Relaxed surfaces of Y5Nb2O12 (P-1)

Miller indices refer to the conventional cell with roughly a = 6.8 Å, b = 9.4 Å, c = 9.4 Å, alpha = 77.0°, beta = 86.9°, gamma = 118.8°. A slab's termination, or an adsorbate's site, needn't be the most stable one. Unless it was free, the lattice is the bulk crystal's, which may come from another functional.

A (001) slab (8 Nb, 48 O and 20 Y atoms), relaxed in r2SCAN:
76
Lattice="6.836 0 0 2.314 8.2702 0 0 0 32.1073" pbc="T T F"
O 7.027 4.86 6.91
O 4.001 3.603 7.62
Y 1.739 3.354 7.701
O 4.656 6.412 7.827
Nb 5.463 4.781 7.882
O 2.453 1.37 7.991
O 6.498 2.784 8.429
Y 4.626 1.351 8.618
O 8.422 7.99 8.738
Y 3.803 8.049 9.175
O 1.627 4.214 9.783
O 5.757 5.003 9.844
Y 7.57 6.568 10.139
O 6.028 8.252 10.153
Nb 6.828 3.18 10.421
O 0.953 1.467 10.635
O 4.96 2.5 10.619
O 2.896 6.546 10.84
Y 3.718 4.508 11.033
Y 4.234 0.873 12.138
O 6.917 3.896 12.323
O 2.853 2.9 12.389
O 7.314 6.985 12.353
Nb 1.067 2.093 12.547
O 2.19 0.226 12.966
O 4.196 5.3 13.042
O 6.345 1.074 13.112
Y 2.631 7.047 13.059
Y 6.396 5.439 13.861
O 4.033 1.593 14.493
Y 3.267 3.849 14.546
O 1.753 5.585 14.57
O 1.388 2.381 14.756
Nb 2.384 0.647 14.913
O 5.714 7.195 15.225
O 2.999 8.013 15.222
O 5.419 3.905 15.294
Y 6.116 1.717 15.437
Y 2.284 6.361 16.671
O 2.982 4.172 16.813
O 5.401 0.065 16.886
O 2.686 0.883 16.883
Nb 6.017 7.43 17.194
O 7.013 5.697 17.352
O 6.647 2.493 17.537
Y 5.133 4.229 17.561
O 4.367 6.484 17.615
Y 2.004 2.639 18.246
Y 5.769 1.031 19.048
O 2.055 7.003 18.996
O 4.205 2.778 19.065
O 6.211 7.851 19.141
Nb 7.334 5.985 19.56
O 5.548 5.177 19.719
O 1.087 1.093 19.755
O 1.483 4.182 19.785
Y 4.167 7.204 19.969
Y 4.683 3.569 21.075
O 5.504 1.532 21.267
O 3.441 5.578 21.488
O 7.448 6.61 21.473
Nb 1.572 4.898 21.686
Y 0.831 1.51 21.968
O 4.687 8.096 21.954
O 2.643 3.074 22.263
O 6.773 3.864 22.324
Y 4.597 0.029 22.932
O 6.815 0.087 23.369
Y 3.774 6.727 23.489
O 1.903 5.293 23.678
O 5.948 6.707 24.116
Nb 2.938 3.296 24.225
O 3.744 1.666 24.28
Y 6.662 4.724 24.406
O 4.399 4.474 24.488
O 1.374 3.218 25.197

A (012) slab (12 Nb, 72 O and 30 Y atoms), relaxed in r2SCAN with the first 53 atoms held:
114
Lattice="6.836 0 0 -2.7295 16.5259 0 0 0 29.8596" pbc="T T F"
O 1.155 7.113 11.947
O 1.841 2.027 12.178
O 3.954 10.424 12.163
Nb 3.393 3.202 12.276
Y -0.907 6.103 12.266
O 0.259 12.22 12.479
O 5.17 3.956 12.575
Y 3.067 8.38 12.657
Y -0.671 10.11 12.849
O 2.986 15.61 12.815
Y 2.411 11.858 13.147
O 2.411 4.705 13.183
O 0.279 16.3 13.236
O 5.213 8.017 13.299
Nb 4.709 0.697 13.453
O 6.359 1.726 13.626
O 1.527 9.819 13.606
Y -0.457 14.127 13.551
O 4.267 13.22 13.82
O 3.718 2.238 14.243
O 1.626 13.733 14.437
Y 1.606 1.331 14.512
O -0.378 5.64 14.457
Nb 3.276 14.761 14.61
O 2.772 7.442 14.764
O -1.859 15.684 14.827
Y 5.574 3.6 14.916
O -1.262 10.753 14.88
Y 1.82 5.348 15.215
O 2.27 16.374 15.248
Y 4.918 7.078 15.406
O 2.815 11.502 15.488
O 0.89 3.238 15.584
Y 2.056 9.355 15.798
Nb 4.592 12.256 15.788
O 4.031 5.034 15.9
O -0.692 13.431 15.886
O -0.006 8.346 16.116
O 3.469 14.043 16.461
O 2.161 0.828 16.677
O 4.155 8.957 16.691
Nb -1.129 10.132 16.789
Y 1.407 13.033 16.779
O 5.302 2.624 16.993
O 0.648 10.886 17.089
Y -1.455 15.31 17.17
O 1.193 6.014 17.328
Y 4.373 0.514 17.362
Y 0.618 2.262 17.66
O 5.322 6.704 17.75
O 4.725 11.635 17.696
O 0.691 14.947 17.813
Nb 0.187 7.627 17.967
O 1.559 3.529 7.792
O 4.781 5.312 8.11
Y 0.798 1.555 8.274
O 0.622 8.722 8.309
Y 3.705 3.307 8.426
Y 0.024 4.841 8.721
O 4.776 9.436 8.68
O 2.8 1.299 8.878
O 5.987 2.831 9.093
Y 4.201 7.19 9.135
Nb -0.354 10.297 9.091
O 1.264 11.381 9.081
O 1.992 6.283 9.245
O -1.364 11.877 9.575
O -0.651 6.798 9.965
Nb 1.024 7.836 9.955
Y 3.42 10.92 10.006
O 0.416 0.438 10.181
O 1.46 15.11 10.153
O 2.683 8.762 10.315
O 3.281 3.88 10.403
Y 0.51 13.152 10.434
Y 2.688 0.092 10.784
O -0.065 9.476 10.761
Y 3.55 14.929 10.831
O 0.503 4.532 10.938
O 2.718 12.788 11.062
Y -0.258 2.391 11.341
Nb 2.251 5.367 11.297
O 3.847 6.514 11.331
O -1.06 14.588 11.347
O 4.517 1.429 11.587
O 6.538 0.187 18.13
Y 4.576 4.566 18.101
O 1.835 8.715 18.071
O 2.473 3.633 18.458
O -0.827 9.21 18.741
O -0.166 4.105 18.923
Y 3.836 8.328 18.915
O 2.014 12.589 18.926
O -1.754 14.319 19.245
Nb 1.511 5.295 19.252
O 3.181 6.185 19.327
Y 1.105 10.623 19.349
O 3.749 1.152 19.474
Y 4.253 12.179 19.675
O 0.473 6.871 19.754
O 1.054 1.786 19.949
Y 0.441 13.997 19.881
O 3.211 10.193 19.974
O -0.426 11.985 20.247
O 4.408 3.759 20.349
Y -2.496 16.173 20.285
Nb 2.745 2.851 20.402
O 2.265 15.221 20.718
Y -0.449 3.105 20.927
Nb 3.967 0.324 21.149
O 1.458 4.253 21.06
O -0.346 15.744 21.191
O 5.761 1.069 21.562
O 3.117 1.854 22.052

A (011) slab (8 Nb, 48 O and 20 Y atoms), relaxed in r2SCAN with the first 32 atoms held:
76
Lattice="6.836 0 0 1.7925 10.6043 0 0 0 28.2792" pbc="T T F"
O 6.148 1.181 11.539
O 4.801 4.015 11.545
O 3.634 6.504 11.546
O 2.294 9.319 11.54
Nb 0.962 2.038 12.133
Nb 6.502 4.757 12.134
Nb 5.186 7.525 12.135
Nb 4.07 9.874 12.133
O 3.83 0.291 12.721
O 2.663 2.781 12.723
O 1.316 5.615 12.729
O 6.962 8.08 12.727
O 6.792 3.226 13.397
Y 3.399 4.881 13.362
Y 7.722 10.155 13.36
O 1.155 0.6 13.502
O 5.51 5.816 13.505
O 4.203 8.5 13.595
Y 3.067 1.444 14.684
Y 7.367 6.762 14.694
O 5.213 0.842 15.11
O 3.954 3.504 15.107
O 2.683 6.15 15.144
O 8.25 8.803 15.146
Y 6.165 2.929 15.593
Y 3.612 8.217 15.708
O 1.527 2.342 16.155
O 7.095 4.995 16.157
O 5.824 7.641 16.194
O 4.564 10.303 16.191
Y 2.411 4.383 16.607
Y 6.711 9.701 16.617
Y 5.175 2.467 7.811
Y 2.642 7.748 7.794
O 4.653 7.203 8.207
O 3.487 9.658 8.197
O 0.347 1.921 8.252
O 6.021 4.363 8.262
Y 5.598 9.16 8.662
Y 1.265 3.852 8.8
O 4.781 0.663 9.049
O 3.525 3.287 9.078
O 2.249 5.962 9.085
O 7.846 8.583 9.055
Y 0.18 0.071 9.468
Y 4.482 5.394 9.484
O 5.113 8.929 10.704
O 1.974 0.983 10.756
O 6.323 6.209 10.762
Y 4.074 1.918 10.943
O 0.722 3.593 10.875
Y 1.542 7.249 10.947
O 5.513 2.619 17.788
Y 2.053 0.979 17.935
O 4.263 5.316 17.868
Y 6.383 6.278 17.945
O 2.965 7.909 17.926
O 8.6 10.548 17.866
O 4.148 0.252 18.502
O 2.816 3.057 18.494
O 1.628 5.541 18.516
O 7.12 8.363 18.524
Nb 5.78 1.233 19.242
Nb 4.611 3.706 19.242
Nb 3.314 6.441 19.288
Nb 2.04 9.103 19.288
O 0.676 1.867 19.675
O 6.198 4.637 19.686
O 5.008 7.17 19.711
O 3.675 9.968 19.701
Y 1.39 3.895 19.972
Y 5.694 9.221 19.978
O 4.692 2.229 20.523
O 3.337 4.842 20.47
O 2.259 7.572 20.452
O 7.656 10.133 20.474
